Relaxed point defects in H3Al29In6P36 (P3m1)

Each is one defect in a periodic cell, named by the atoms that it adds and removes. Nearby atoms may have rearranged, and its site needn't be the most stable one. Unless it was free, the lattice is the bulk crystal's, which may come from another functional.

One P vacancy (Al29H3In6P35, charge +3), loosely relaxed in r2SCAN:
73
Lattice="-5.8854 -10.1938 0 -11.7708 0 0 0 0 -12.8643" pbc="T T T"
Al -9.887 -10.152 -12.841
Al -7.925 -6.764 -12.826
Al -9.786 -3.614 -12.85
P -7.844 -6.957 -10.454
P -15.62 -6.774 -10.512
P -11.688 -6.807 -10.536
P -13.672 -3.559 -10.513
P -9.661 -3.637 -10.509
P -5.858 -3.507 -10.513
In -8.735 -1.166 -10.473
P -3.978 0 -10.463
Al -7.76 -4.721 -9.659
Al -11.703 -4.542 -9.664
Al -3.895 -4.546 -9.661
Al -5.793 -1.307 -9.658
Al -9.821 -7.968 -9.625
In -5.758 -8.106 -9.455
Al -13.662 -7.429 -9.527
In -1.832 -1.239 -9.515
P -10.952 -0.449 -9.428
P -10.129 -0.953 -7.38
P -9.88 -7.899 -7.261
P -13.794 -7.846 -7.254
P -11.848 -4.516 -7.295
P -7.916 -4.478 -7.295
P -3.992 -4.478 -7.284
P -6.031 -1.113 -7.307
P -5.984 -7.814 -6.969
P -2.093 -1.099 -7.018
Al -13.883 -10.132 -6.597
Al -9.917 -3.339 -6.609
Al -9.977 -10.137 -6.459
Al -5.965 -3.382 -6.471
Al -11.798 -6.757 -6.444
Al -7.989 -6.698 -6.423
Al -3.983 -6.698 -6.416
Al -2.03 -3.409 -6.444
Al -6.07 -10.078 -6.272
P -13.705 -10.118 -4.179
P -9.848 -3.496 -4.185
P -10.007 -10.084 -4.09
P -11.818 -6.782 -4.058
P -15.623 -6.716 -4.063
P -8.062 -6.694 -4.064
P -13.757 -3.542 -4.086
P -5.914 -3.392 -4.066
P -5.974 -10.168 -3.949
Al -13.738 -7.899 -3.298
Al -11.785 -4.554 -3.287
Al -7.89 -4.497 -3.291
Al -3.946 -4.519 -3.255
In -9.805 -1.169 -3.28
In -2.14 -1.186 -3.254
Al -5.946 -1.127 -3.326
Al -9.908 -7.887 -3.227
In -5.963 -7.793 -3.246
P -13.732 -7.913 -0.854
P -7.822 -4.551 -0.879
P -11.77 -4.543 -0.88
P -3.924 -4.524 -0.857
P -5.842 -1.188 -0.879
P -9.815 -7.935 -0.829
P -5.893 -7.696 -0.711
P -9.628 -1.293 -0.656
P -2.165 -1.25 -0.713
Al -13.606 -10.173 -0.325
H -5.873 -9.037 -0.255
H -0.994 -0.578 -0.304
H -10.719 -0.507 -0.218
Al -11.756 -6.792 -0.078
Al -15.636 -6.73 -0.014
Al -13.732 -3.5 -0.012
Al -5.885 -3.448 -0.039

One P vacancy (Al29H3In6P35, charge -1), loosely relaxed in r2SCAN:
73
Lattice="-5.8854 -10.1938 0 -11.7708 0 0 0 0 -12.8643" pbc="T T T"
Al -9.922 -10.149 -12.84
Al -15.636 -6.724 -12.829
Al -7.93 -6.704 -12.825
Al -13.752 -3.47 -12.847
P -11.766 -0.017 -10.756
P -13.626 -10.143 -10.56
P -9.791 -3.537 -10.556
P -9.885 -10.127 -10.46
P -11.778 -6.799 -10.489
P -13.716 -3.512 -10.464
P -5.857 -3.405 -10.462
P -15.609 -6.76 -10.449
P -7.933 -6.758 -10.447
Al -13.694 -7.925 -9.686
Al -9.85 -7.899 -9.659
Al -11.75 -4.574 -9.686
Al -7.829 -4.536 -9.684
In -9.825 -1.136 -9.73
Al -5.875 -1.128 -9.688
In -5.879 -8.044 -9.57
Al -3.894 -4.548 -9.631
In -1.883 -1.106 -9.59
P -13.703 -7.941 -7.284
P -9.789 -7.925 -7.263
P -7.76 -4.588 -7.285
P -11.735 -4.541 -7.284
P -5.791 -1.162 -7.285
P -3.88 -4.555 -7.221
P -9.622 -1.242 -7.214
P -5.841 -8.048 -6.975
P -1.849 -1.122 -7.002
Al -11.762 -6.798 -6.472
Al -9.731 -3.513 -6.469
Al -7.721 -0.002 -6.474
Al -9.774 -10.172 -6.431
Al -15.652 -6.826 -6.395
Al -7.838 -6.823 -6.409
Al -13.685 -3.425 -6.4
Al -5.844 -3.414 -6.449
Al -11.507 -0.185 -6.268
P -13.658 -10.124 -4.105
P -9.966 -10.068 -4.07
P -11.872 -6.75 -4.071
P -8.035 -6.703 -4.051
P -9.812 -3.543 -4.108
P -3.964 -6.842 -4.012
P -5.877 -3.395 -4.043
P -1.93 -3.339 -4.018
In -10.146 -0.983 -3.821
Al -11.792 -4.528 -3.257
In -6.167 -8.258 -3.19
Al -13.761 -7.912 -3.249
Al -9.943 -7.843 -3.246
Al -7.849 -4.506 -3.243
Al -3.913 -4.527 -3.234
Al -5.914 -1.132 -3.246
In -1.79 -0.702 -3.214
P -9.722 -1.187 -1.022
P -13.738 -7.908 -0.84
P -9.827 -7.903 -0.83
P -11.781 -4.53 -0.844
P -7.837 -4.496 -0.846
P -3.935 -4.513 -0.828
P -5.908 -1.141 -0.847
P -5.902 -7.671 -0.691
P -2.169 -1.216 -0.705
H -10.783 -0.569 -0.302
Al -13.734 -10.184 -0.088
Al -9.809 -3.406 -0.084
H -5.91 -8.924 -0.019
Al -11.781 -6.786 -0.025
Al -5.887 -3.389 -0.005
H -1.112 -0.576 -0.003

One P vacancy (Al29H3In6P35, charge -3), loosely relaxed in r2SCAN:
73
Lattice="-5.8854 -10.1938 0 -11.7708 0 0 0 0 -12.8643" pbc="T T T"
Al -9.934 -10.169 -12.81
Al -13.774 -3.518 -12.812
H -1.162 -0.678 -12.758
P -17.644 -10.186 -10.764
P -13.62 -10.128 -10.517
P -11.767 -6.792 -10.487
P -15.584 -6.732 -10.526
P -7.94 -6.732 -10.523
P -9.799 -3.509 -10.519
P -5.853 -3.379 -10.466
P -9.884 -10.114 -10.429
P -13.702 -3.5 -10.433
In -5.87 -7.969 -9.658
Al -13.694 -7.904 -9.683
Al -9.834 -7.884 -9.656
Al -11.746 -4.573 -9.658
Al -7.829 -4.52 -9.7
In -9.839 -1.096 -9.652
Al -3.891 -4.534 -9.647
Al -5.872 -1.103 -9.642
In -1.861 -1.073 -9.544
P -13.705 -7.91 -7.283
P -9.78 -7.901 -7.26
P -11.734 -4.512 -7.262
P -7.797 -4.492 -7.305
P -3.867 -4.466 -7.246
P -5.81 -1.111 -7.244
P -5.842 -7.868 -7.137
P -9.751 -1.111 -7.126
P -1.812 -1.04 -6.961
Al -11.755 -6.781 -6.456
Al -13.666 -10.175 -6.423
Al -9.753 -10.158 -6.374
Al -15.646 -6.739 -6.431
Al -7.844 -6.734 -6.444
Al -13.672 -3.358 -6.378
Al -9.761 -3.413 -6.437
Al -5.853 -3.375 -6.445
Al -17.461 -10.062 -6.07
P -13.747 -10.187 -4.058
P -15.703 -6.817 -4.065
P -11.846 -6.835 -4.058
P -8.035 -6.686 -4.096
P -9.813 -3.604 -4.088
P -9.848 -10.156 -4.01
P -13.722 -3.444 -4.013
P -5.878 -3.391 -4.04
In -6.15 -8.431 -3.668
In -10.367 -1.094 -3.64
Al -13.781 -7.955 -3.279
Al -9.883 -7.908 -3.27
Al -11.793 -4.601 -3.269
Al -3.911 -4.568 -3.265
Al -7.845 -4.524 -3.258
Al -5.91 -1.095 -3.267
In -1.553 -0.891 -3.076
P -13.733 -7.933 -0.85
P -5.902 -7.763 -0.929
P -7.827 -4.523 -0.854
P -9.658 -1.235 -0.911
P -9.823 -7.932 -0.838
P -11.777 -4.537 -0.836
P -3.947 -4.548 -0.842
P -5.908 -1.148 -0.844
P -2.231 -1.287 -0.612
H -5.92 -9.001 -0.235
H -10.745 -0.64 -0.214
Al -11.776 -6.797 -0.036
Al -7.869 -6.766 -0.05
Al -3.923 -6.787 -0.049
Al -9.786 -3.435 -0.043
Al -5.883 -3.397 -0.018
Al -7.829 -0.008 -0.039

One P vacancy (Al29H3In6P35, charge -5), loosely relaxed in r2SCAN:
73
Lattice="-5.8854 -10.1938 0 -11.7708 0 0 0 0 -12.8643" pbc="T T T"
P -0.022 -0.009 -10.759
P -13.645 -10.121 -10.496
P -9.921 -10.115 -10.484
P -15.591 -6.753 -10.5
P -11.77 -6.797 -10.491
P -7.962 -6.734 -10.488
P -13.719 -3.535 -10.494
P -9.819 -3.523 -10.492
P -5.881 -3.392 -10.474
Al -13.69 -7.901 -9.663
Al -9.849 -7.9 -9.651
Al -11.765 -4.582 -9.657
Al -7.856 -4.529 -9.66
Al -3.91 -4.545 -9.664
Al -5.894 -1.107 -9.659
In -5.893 -7.995 -9.61
In -9.874 -1.1 -9.602
In -1.93 -1.119 -9.593
P -13.711 -7.913 -7.267
P -9.795 -7.913 -7.256
P -11.756 -4.519 -7.262
P -7.836 -4.508 -7.266
P -3.92 -4.51 -7.27
P -5.876 -1.129 -7.265
P -5.873 -7.949 -7.083
P -9.844 -1.087 -7.068
P -1.912 -1.102 -7.058
Al -13.718 -10.185 -6.404
Al -9.81 -10.186 -6.399
Al -11.757 -6.782 -6.436
Al -7.838 -6.767 -6.399
Al -3.912 -6.774 -6.417
Al -13.728 -3.397 -6.402
Al -9.795 -3.383 -6.393
Al -5.88 -3.387 -6.44
Al -5.891 -10.168 -5.904
P -13.677 -10.152 -4.057
P -9.9 -10.136 -4.051
P -15.63 -6.769 -4.071
P -7.925 -6.742 -4.051
P -13.731 -3.518 -4.058
P -11.769 -6.796 -4.04
P -9.813 -3.469 -4.042
P -5.886 -3.395 -4.036
In -5.931 -8.495 -3.512
In -10.329 -0.863 -3.483
In -1.524 -0.881 -3.45
Al -13.719 -7.92 -3.291
Al -9.817 -7.914 -3.28
Al -3.897 -4.571 -3.289
Al -11.761 -4.548 -3.283
Al -7.884 -4.541 -3.288
Al -5.9 -1.083 -3.286
P -7.826 -4.528 -0.861
P -3.934 -4.529 -0.859
P -5.883 -1.151 -0.855
P -13.721 -7.925 -0.845
P -9.798 -7.928 -0.839
P -5.879 -7.683 -0.847
P -11.758 -4.527 -0.841
P -9.581 -1.263 -0.823
P -2.192 -1.268 -0.806
H -5.864 -8.941 -0.197
H -10.665 -0.634 -0.148
H -1.102 -0.648 -0.137
Al -11.761 -6.793 -0.049
Al -7.86 -6.746 -0.007
Al -3.897 -6.748 -0.016
Al -13.764 -3.461 -0.008
Al -9.763 -3.447 -0.007
Al -5.885 -3.404 -0.034
Al -7.785 -0.004 -0.012
Al -3.991 -0.001 -0.001

One P vacancy (Al29H3In6P35, charge +2, atomic moments summing to 0.4 μB), loosely relaxed in r2SCAN:
73
Lattice="-5.8854 -10.1938 0 -11.7708 0 0 0 0 -12.8643" pbc="T T T"
Al -9.937 -10.169 -12.832
Al -7.922 -6.775 -12.826
P -7.842 -6.943 -10.452
P -15.605 -6.777 -10.52
P -11.675 -6.787 -10.542
P -13.655 -3.555 -10.518
P -9.634 -3.538 -10.53
P -5.834 -3.499 -10.502
In -8.598 -0.999 -10.454
P -4.007 -0.008 -10.448
Al -7.761 -4.685 -9.682
Al -11.659 -4.509 -9.688
Al -3.882 -4.548 -9.666
Al -9.817 -7.97 -9.633
Al -5.848 -1.3 -9.594
In -5.748 -8.113 -9.459
Al -13.647 -7.455 -9.546
In -1.831 -1.223 -9.53
P -10.891 -0.458 -9.415
P -10.122 -0.949 -7.352
P -13.781 -7.863 -7.265
P -9.87 -7.904 -7.261
P -11.835 -4.519 -7.312
P -7.904 -4.471 -7.307
P -3.979 -4.486 -7.283
P -5.99 -1.131 -7.245
P -5.98 -7.805 -6.972
P -2.086 -1.099 -7.026
Al -13.859 -10.151 -6.587
Al -9.907 -3.343 -6.615
Al -11.793 -6.762 -6.451
Al -2.017 -3.41 -6.454
Al -9.962 -10.14 -6.43
Al -7.986 -6.687 -6.428
Al -3.969 -6.709 -6.423
Al -5.95 -3.393 -6.45
Al -6.071 -10.072 -6.281
P -13.725 -10.127 -4.186
P -9.852 -3.517 -4.209
P -10.027 -10.087 -4.067
P -11.829 -6.795 -4.062
P -15.618 -6.722 -4.069
P -8.062 -6.696 -4.066
P -13.756 -3.542 -4.093
P -6.006 -10.162 -3.968
P -5.917 -3.396 -4.048
Al -13.746 -7.92 -3.282
Al -11.785 -4.564 -3.292
Al -7.895 -4.5 -3.283
Al -3.945 -4.525 -3.253
In -9.843 -1.181 -3.321
Al -5.98 -1.123 -3.291
Al -9.91 -7.888 -3.222
In -5.959 -7.795 -3.244
In -2.156 -1.187 -3.247
P -13.738 -7.942 -0.863
P -11.763 -4.555 -0.884
P -7.815 -4.565 -0.875
P -3.927 -4.516 -0.856
P -5.915 -1.162 -0.857
P -9.817 -7.945 -0.824
P -9.664 -1.321 -0.794
P -5.882 -7.703 -0.709
P -2.197 -1.253 -0.709
H -5.836 -9.047 -0.275
H -10.786 -0.624 -0.283
H -1.036 -0.559 -0.301
Al -11.775 -6.808 -0.089
Al -7.827 0 -0.127
Al -15.613 -6.73 -0.028
Al -9.776 -3.576 -0.012
Al -13.724 -3.505 -0.02
Al -5.889 -3.423 -0.033

One P vacancy (Al29H3In6P35, charge -2, atomic moments summing to 0.5 μB), loosely relaxed in r2SCAN:
73
Lattice="-5.8854 -10.1938 0 -11.7708 0 0 0 0 -12.8643" pbc="T T T"
Al -9.928 -10.154 -12.825
Al -13.762 -3.483 -12.83
H -1.137 -0.618 -12.816
P -17.648 -10.192 -10.758
P -13.625 -10.136 -10.542
P -11.772 -6.797 -10.486
P -15.599 -6.747 -10.485
P -7.937 -6.743 -10.484
P -9.798 -3.523 -10.543
P -5.858 -3.39 -10.464
P -9.884 -10.121 -10.444
P -13.71 -3.505 -10.449
Al -13.695 -7.915 -9.686
Al -9.84 -7.892 -9.656
Al -11.749 -4.575 -9.674
Al -7.832 -4.527 -9.693
In -9.833 -1.117 -9.699
Al -5.875 -1.115 -9.664
In -5.876 -8.004 -9.605
Al -3.895 -4.541 -9.642
In -1.87 -1.089 -9.567
P -13.703 -7.93 -7.285
P -9.779 -7.921 -7.259
P -11.733 -4.538 -7.275
P -7.774 -4.546 -7.295
P -5.796 -1.14 -7.262
P -3.873 -4.518 -7.237
P -9.682 -1.184 -7.18
P -5.84 -7.969 -7.044
P -1.825 -1.09 -6.981
Al -13.635 -10.19 -6.453
Al -11.754 -6.8 -6.464
Al -9.744 -3.471 -6.459
Al -9.756 -10.172 -6.396
Al -15.646 -6.787 -6.412
Al -7.838 -6.783 -6.422
Al -13.678 -3.403 -6.392
Al -5.845 -3.399 -6.446
Al -11.529 -0.043 -6.165
P -13.717 -10.163 -4.085
P -11.855 -6.806 -4.066
P -8.036 -6.69 -4.071
P -9.817 -3.578 -4.104
P -9.886 -10.121 -4.031
P -15.708 -6.822 -4.038
P -13.714 -3.421 -4.02
P -5.879 -3.391 -4.041
In -10.289 -1.042 -3.739
In -6.143 -8.32 -3.389
Al -13.77 -7.94 -3.264
Al -9.907 -7.88 -3.254
Al -11.79 -4.577 -3.265
Al -7.851 -4.511 -3.252
Al -5.912 -1.111 -3.257
Al -3.916 -4.549 -3.247
In -1.638 -0.822 -3.166
P -9.703 -1.2 -0.973
P -7.838 -4.497 -0.852
P -13.738 -7.913 -0.845
P -9.827 -7.912 -0.831
P -5.903 -7.696 -0.798
P -11.784 -4.532 -0.843
P -3.942 -4.518 -0.834
P -5.911 -1.137 -0.845
P -2.197 -1.243 -0.668
H -10.778 -0.59 -0.268
Al -13.731 -10.186 -0.068
H -5.922 -8.94 -0.11
Al -9.807 -3.412 -0.07
Al -11.781 -6.788 -0.028
Al -7.905 -6.721 -0.003
Al -3.892 -6.742 -0.004
Al -5.89 -3.386 -0.012

One P vacancy (Al29H3In6P35, charge -4, atomic moments summing to 0.4 μB), loosely relaxed in r2SCAN:
73
Lattice="-5.8854 -10.1938 0 -11.7708 0 0 0 0 -12.8643" pbc="T T T"
Al -9.921 -10.181 -12.831
Al -13.772 -3.511 -12.835
H -1.157 -0.681 -12.82
P -5.889 -10.186 -10.76
P -13.629 -10.122 -10.51
P -9.901 -10.11 -10.451
P -11.763 -6.793 -10.489
P -15.583 -6.736 -10.517
P -7.954 -6.726 -10.51
P -13.703 -3.513 -10.458
P -9.811 -3.513 -10.508
P -5.862 -3.383 -10.471
Al -13.69 -7.899 -9.676
Al -11.752 -4.577 -9.654
Al -7.84 -4.518 -9.684
Al -3.894 -4.534 -9.654
In -5.88 -7.968 -9.644
Al -9.838 -7.888 -9.65
In -9.853 -1.093 -9.637
Al -5.879 -1.102 -9.65
In -1.889 -1.089 -9.558
P -13.702 -7.908 -7.277
P -9.782 -7.903 -7.253
P -11.739 -4.515 -7.257
P -7.808 -4.493 -7.288
P -3.881 -4.478 -7.254
P -5.827 -1.116 -7.251
P -5.848 -7.892 -7.12
P -9.783 -1.094 -7.104
P -1.844 -1.062 -6.997
Al -13.677 -10.176 -6.417
Al -9.767 -10.167 -6.376
Al -11.753 -6.782 -6.443
Al -15.654 -6.747 -6.426
Al -7.837 -6.743 -6.426
Al -13.689 -3.37 -6.381
Al -9.771 -3.396 -6.421
Al -5.858 -3.377 -6.439
Al -17.541 -10.097 -6.017
P -13.716 -10.179 -4.062
P -15.68 -6.802 -4.07
P -7.988 -6.713 -4.079
P -9.815 -3.539 -4.071
P -9.865 -10.148 -4.019
P -11.82 -6.824 -4.047
P -13.727 -3.485 -4.025
P -5.882 -3.393 -4.036
In -6.07 -8.486 -3.616
In -10.364 -0.989 -3.589
Al -13.765 -7.948 -3.286
Al -9.857 -7.911 -3.271
Al -11.776 -4.583 -3.274
Al -3.909 -4.579 -3.278
Al -7.861 -4.531 -3.275
Al -5.905 -1.087 -3.277
In -1.545 -0.902 -3.188
P -13.731 -7.932 -0.85
P -5.894 -7.724 -0.903
P -7.828 -4.524 -0.863
P -3.945 -4.545 -0.854
P -9.63 -1.249 -0.88
P -5.903 -1.151 -0.851
P -9.812 -7.933 -0.836
P -11.767 -4.539 -0.839
P -2.223 -1.289 -0.673
H -5.904 -8.983 -0.248
H -10.724 -0.643 -0.21
Al -11.772 -6.8 -0.042
Al -7.864 -6.756 -0.032
Al -3.916 -6.772 -0.037
Al -9.778 -3.44 -0.03
Al -5.885 -3.403 -0.027
Al -7.818 -0.008 -0.032

One H vacancy (Al29H2In6P36, charge +1), loosely relaxed in r2SCAN:
73
Lattice="-5.8854 -10.1938 0 -11.7708 0 0 0 0 -12.8643" pbc="T T T"
Al -15.642 -6.856 -12.737
Al -7.869 -6.845 -12.74
P -5.928 -9.718 -11.105
P -13.602 -10.036 -10.507
P -9.989 -10.012 -10.514
P -11.782 -6.716 -10.488
P -13.688 -3.413 -10.508
P -9.826 -3.419 -10.504
P -5.871 -3.343 -10.465
P -15.53 -6.624 -10.403
P -8.022 -6.607 -10.404
In -1.981 -0.961 -9.857
In -9.882 -0.945 -9.896
Al -11.759 -4.505 -9.664
Al -5.901 -1.098 -9.655
Al -13.666 -7.827 -9.613
Al -9.883 -7.81 -9.617
In -5.895 -7.703 -9.577
Al -7.853 -4.406 -9.623
Al -3.893 -4.416 -9.621
P -11.759 -4.517 -7.283
P -9.837 -1.083 -7.256
P -5.885 -1.126 -7.276
P -13.723 -7.888 -7.229
P -9.806 -7.879 -7.236
P -7.82 -4.503 -7.236
P -3.931 -4.508 -7.232
P -1.947 -1.084 -7.237
P -5.885 -7.901 -7.07
Al -13.724 -10.163 -6.503
Al -9.833 -10.151 -6.502
Al -13.723 -3.399 -6.507
Al -9.803 -3.392 -6.509
Al -5.887 -10.184 -6.42
Al -15.678 -6.774 -6.39
Al -11.768 -6.768 -6.439
Al -7.861 -6.762 -6.389
Al -5.877 -3.372 -6.429
P -13.632 -10.147 -4.12
P -9.94 -10.119 -4.124
P -13.74 -3.624 -4.128
P -9.783 -3.617 -4.125
P -11.79 -0.132 -4.06
P -15.647 -6.833 -3.977
P -11.782 -6.823 -4.046
P -7.909 -6.811 -3.978
P -5.874 -3.423 -4.026
Al -11.761 -4.604 -3.257
In -9.714 -1.26 -3.277
In -2.104 -1.267 -3.293
Al -5.89 -1.145 -3.28
Al -13.695 -7.939 -3.225
Al -9.855 -7.922 -3.223
Al -7.815 -4.583 -3.228
Al -3.934 -4.6 -3.228
In -5.897 -8.085 -2.982
P -11.753 -4.556 -0.855
P -5.88 -1.191 -0.874
P -13.721 -7.944 -0.825
P -9.796 -7.932 -0.824
P -3.969 -4.651 -0.82
P -7.771 -4.642 -0.823
P -9.532 -1.334 -0.753
P -2.241 -1.334 -0.761
H -1.027 -0.711 -0.387
H -10.723 -0.722 -0.346
P -5.868 -8.199 -0.165
Al -13.609 -10.17 -0.006
Al -9.931 -10.159 -0.015
Al -11.764 -6.805 -0.025
Al -13.765 -3.579 -0.007
Al -9.744 -3.579 0.001
Al -5.872 -3.434 -0.002

One H vacancy (Al29H2In6P36, charge -1), loosely relaxed in r2SCAN:
73
Lattice="-5.8854 -10.1938 0 -11.7708 0 0 0 0 -12.8643" pbc="T T T"
Al -13.645 -10.148 -12.856
Al -9.898 -10.144 -12.852
Al -13.757 -3.515 -12.841
Al -9.781 -3.5 -12.836
P -0.023 -0.011 -10.794
P -13.649 -10.13 -10.483
P -9.922 -10.117 -10.48
P -11.778 -6.801 -10.491
P -15.604 -6.747 -10.495
P -7.956 -6.725 -10.495
P -13.724 -3.527 -10.473
P -9.807 -3.523 -10.47
P -5.876 -3.39 -10.472
In -5.898 -7.993 -9.68
Al -13.705 -7.899 -9.678
Al -9.843 -7.89 -9.676
Al -11.766 -4.587 -9.672
Al -7.835 -4.532 -9.672
Al -3.92 -4.546 -9.669
In -9.891 -1.098 -9.663
Al -5.894 -1.121 -9.671
In -1.923 -1.108 -9.659
P -13.723 -7.917 -7.274
P -9.803 -7.911 -7.273
P -11.759 -4.535 -7.273
P -7.823 -4.521 -7.272
P -3.928 -4.524 -7.268
P -5.881 -1.14 -7.272
P -5.883 -7.916 -7.121
P -9.796 -1.137 -7.104
P -1.97 -1.134 -7.099
Al -13.703 -10.175 -6.464
Al -9.838 -10.169 -6.464
Al -15.676 -6.781 -6.453
Al -11.767 -6.793 -6.465
Al -13.729 -3.429 -6.463
Al -9.794 -3.43 -6.46
Al -5.878 -3.393 -6.45
Al -5.884 -10.185 -6.403
Al -7.859 -6.773 -6.449
P -13.624 -10.113 -4.089
P -9.941 -10.096 -4.088
P -5.905 -10.139 -4.064
P -11.778 -6.794 -4.061
P -15.585 -6.734 -4.08
P -7.971 -6.72 -4.075
P -13.713 -3.533 -4.086
P -9.812 -3.538 -4.083
P -5.876 -3.389 -4.041
In -9.776 -1.154 -3.256
Al -13.698 -7.896 -3.231
Al -9.851 -7.887 -3.226
Al -11.765 -4.58 -3.234
Al -7.843 -4.524 -3.239
Al -3.908 -4.534 -3.242
In -2.03 -1.155 -3.247
Al -5.89 -1.117 -3.245
In -5.894 -7.803 -3.074
P -13.731 -7.908 -0.836
P -9.795 -7.907 -0.833
P -11.762 -4.535 -0.834
P -7.821 -4.533 -0.844
P -3.94 -4.546 -0.845
P -5.882 -1.145 -0.846
P -2.171 -1.263 -0.715
P -9.604 -1.249 -0.727
P -5.879 -8.005 -0.6
H -10.725 -0.501 -0.282
H -1.031 -0.578 -0.224
Al -11.766 -6.797 -0.029
Al -7.787 -6.797 -0.019
Al -3.973 -6.804 -0.02
Al -5.88 -3.403 -0.016

One interstitial In atom (Al29H3In7P36, charge +1), relaxed in r2SCAN:
75
Lattice="-5.8854 -10.1938 0 -11.7708 0 0 0 0 -12.8643" pbc="T T T"
Al -13.604 -10.129 -12.86
Al -15.573 -6.714 -12.861
Al -9.901 -10.139 -12.811
Al -7.952 -6.693 -12.818
Al -13.73 -3.501 -12.814
Al -9.773 -3.537 -12.821
Al -5.858 -3.383 -12.837
In -16.095 -9.292 -11.955
P -13.647 -10.164 -10.458
P -9.969 -10.094 -10.451
P -11.789 -6.804 -10.484
P -15.621 -6.741 -10.461
P -7.985 -6.721 -10.456
P -13.726 -3.577 -10.453
P -9.814 -3.548 -10.457
P -5.88 -3.398 -10.447
P -0.111 -0.06 -10.412
Al -13.693 -7.909 -9.652
Al -9.875 -7.882 -9.623
Al -11.764 -4.608 -9.627
Al -7.833 -4.52 -9.635
Al -3.933 -4.532 -9.616
In -2.143 -1.233 -9.564
Al -5.892 -1.146 -9.613
In -5.963 -7.901 -9.501
In -9.83 -1.209 -9.502
P -13.702 -7.915 -7.266
P -7.803 -4.509 -7.253
P -9.797 -7.916 -7.244
P -11.752 -4.532 -7.247
P -3.906 -4.502 -7.233
P -5.85 -1.139 -7.23
P -5.867 -7.886 -6.997
P -9.763 -1.141 -6.997
P -1.963 -1.138 -7.043
Al -17.643 -10.187 -6.367
Al -13.654 -10.159 -6.44
Al -9.823 -10.162 -6.408
Al -11.752 -6.787 -6.449
Al -15.621 -6.749 -6.441
Al -7.883 -6.744 -6.433
Al -9.78 -3.459 -6.436
Al -13.708 -3.429 -6.409
Al -5.861 -3.388 -6.418
P -13.559 -10.093 -4.076
P -11.745 -6.779 -4.054
P -15.516 -6.698 -4.077
P -7.996 -6.682 -4.073
P -9.784 -3.579 -4.078
P -17.624 -10.17 -4.013
P -9.894 -10.09 -4.036
P -13.682 -3.514 -4.036
P -5.855 -3.384 -4.016
In -5.874 -7.774 -3.351
In -9.677 -1.196 -3.354
Al -13.645 -7.88 -3.235
Al -9.841 -7.88 -3.206
Al -11.743 -4.58 -3.208
Al -7.811 -4.508 -3.21
Al -3.883 -4.504 -3.23
Al -5.846 -1.117 -3.228
In -1.999 -1.149 -3.189
P -13.645 -7.876 -0.852
P -9.792 -7.914 -0.813
P -5.946 -7.571 -0.816
P -11.749 -4.525 -0.814
P -7.795 -4.5 -0.812
P -3.916 -4.501 -0.835
P -9.535 -1.361 -0.818
P -5.858 -1.141 -0.832
H -6.169 -8.964 -0.638
P -2.159 -1.245 -0.65
H -10.855 -0.858 -0.642
H -1.039 -0.599 -0.083
Al -11.728 -6.77 -0.015

One interstitial In atom (Al29H3In7P36, charge +3), loosely relaxed in r2SCAN:
75
Lattice="-5.8854 -10.1938 0 -11.7708 0 0 0 0 -12.8643" pbc="T T T"
Al -9.893 -10.138 -12.844
Al -7.947 -6.729 -12.839
Al -13.721 -3.493 -12.843
Al -9.796 -3.515 -12.838
In -16.065 -9.282 -11.805
P -13.702 -10.105 -10.526
P -10.005 -10.089 -10.488
P -15.601 -6.831 -10.534
P -11.765 -6.79 -10.49
P -7.991 -6.728 -10.479
P -13.739 -3.617 -10.487
P -9.82 -3.546 -10.479
P -5.911 -3.419 -10.482
P -0.037 -0.017 -10.238
Al -3.964 -4.529 -9.654
In -2.172 -1.251 -9.654
Al -5.901 -1.176 -9.653
Al -13.642 -7.881 -9.631
Al -9.871 -7.887 -9.616
Al -11.762 -4.602 -9.616
Al -7.858 -4.535 -9.637
In -6 -7.812 -9.427
In -9.767 -1.28 -9.424
P -13.702 -7.914 -7.27
P -7.817 -4.516 -7.262
P -3.908 -4.511 -7.282
P -5.857 -1.137 -7.283
P -9.796 -7.91 -7.248
P -11.746 -4.53 -7.248
P -1.942 -1.121 -7.121
P -5.865 -7.866 -6.957
P -9.743 -1.146 -6.955
Al -9.813 -10.162 -6.46
Al -11.754 -6.786 -6.452
Al -13.704 -3.417 -6.46
Al -5.871 -3.394 -6.465
Al -17.638 -10.183 -6.387
Al -13.636 -10.154 -6.447
Al -15.61 -6.739 -6.445
Al -7.894 -6.738 -6.414
Al -9.779 -3.466 -6.417
P -13.55 -10.093 -4.088
P -9.889 -10.102 -4.082
P -11.757 -6.784 -4.053
P -15.516 -6.691 -4.088
P -8.005 -6.685 -4.055
P -9.791 -3.576 -4.059
P -13.689 -3.507 -4.084
P -5.868 -3.392 -4.064
P -17.628 -10.172 -4.034
In -5.867 -7.779 -3.394
In -9.674 -1.18 -3.397
Al -13.663 -7.889 -3.267
Al -3.892 -4.489 -3.292
Al -5.836 -1.133 -3.293
Al -9.853 -7.897 -3.232
Al -11.762 -4.579 -3.234
Al -7.812 -4.507 -3.226
In -2.003 -1.153 -3.224
P -13.704 -7.911 -0.855
P -3.929 -4.448 -0.885
P -5.823 -1.185 -0.886
P -9.812 -7.922 -0.837
P -5.886 -7.623 -0.812
P -11.763 -4.534 -0.837
P -7.823 -4.518 -0.831
P -9.553 -1.279 -0.81
H -6.016 -9.037 -0.714
P -2.138 -1.231 -0.674
H -10.857 -0.71 -0.721
Al -13.514 -10.159 -0.069
Al -15.558 -6.62 -0.071
H -1.014 -0.575 -0.136
Al -11.74 -6.777 -0.009
Al -5.893 -3.406 -0.001
